Relaxed crystal structures

NaFeF6 (P42nm), relaxed in r2SCAN+U:
{"group": "P4_2nm", "cell": {"a": 5.029, "c": 9.113}, "sites": [["Na", "2a", 0, 0, 0], ["Fe", "2a", 0, 0, 0.3565], ["F", "4c", 0.1725, 0.1725, 0.2186], ["F", "4c", 0.1751, 0.1751, 0.4923], ["F", "4c", 0.2537, 0.2537, 0.855]]}

FeF2 (C2/m), relaxed in r2SCAN+U:
{"group": "C2/m", "cell": {"a": 10.654, "b": 6.346, "c": 4.329, "beta": 90.33}, "sites": [["Fe", "2a", 0, 0, 0], ["Fe", "2d", 0, 0.5, 0.5], ["Fe", "4e", 0.25, 0.25, 0], ["F", "4i", 0.1689, 0, 0.7667], ["F", "4i", 0.3415, 0, 0.2449], ["F", "8j", 0.0851, 0.2487, 0.2377]]}

Fe2F7 (P21), relaxed in r2SCAN+U:
{"group": "P2_1", "cell": {"a": 5.17, "b": 5.321, "c": 8.737, "beta": 108}, "sites": [["Fe", "2a", 0.3639, 0, 0.2174], ["Fe", "2a", 0.8636, 0.5008, 0.2367], ["F", "2a", 0.5339, 0.2929, 0.1686], ["F", "2a", 0.1847, 0.7029, 0.2512], ["F", "2a", 0.6349, 0.7983, 0.1703], ["F", "2a", 0.0802, 0.1993, 0.2481], ["F", "2a", 0.5512, 0.0171, 0.4154], ["F", "2a", 0.876, 0.5117, 0.4399], ["F", "2a", 0.17, 0.9834, 0.0048]]}

Fe2OF3 (C2/m), relaxed in r2SCAN+U:
{"group": "C2/m", "cell": {"a": 10.488, "b": 6.028, "c": 4.703, "beta": 88.68}, "sites": [["Fe", "2a", 0, 0, 0], ["Fe", "2d", 0, 0.5, 0.5], ["Fe", "4e", 0.25, 0.25, 0], ["O", "4i", 0.1725, 0, 0.8343], ["F", "4i", 0.3354, 0, 0.2382], ["F", "8j", 0.0898, 0.2663, 0.2486]]}

FeF2 (C2/m), relaxed in r2SCAN+U:
{"group": "C2/m", "cell": {"a": 5.702, "b": 3.244, "c": 4.147, "beta": 91.28}, "sites": [["Fe", "2a", 0, 0, 0], ["F", "4i", 0.3358, 0, 0.7805]]}
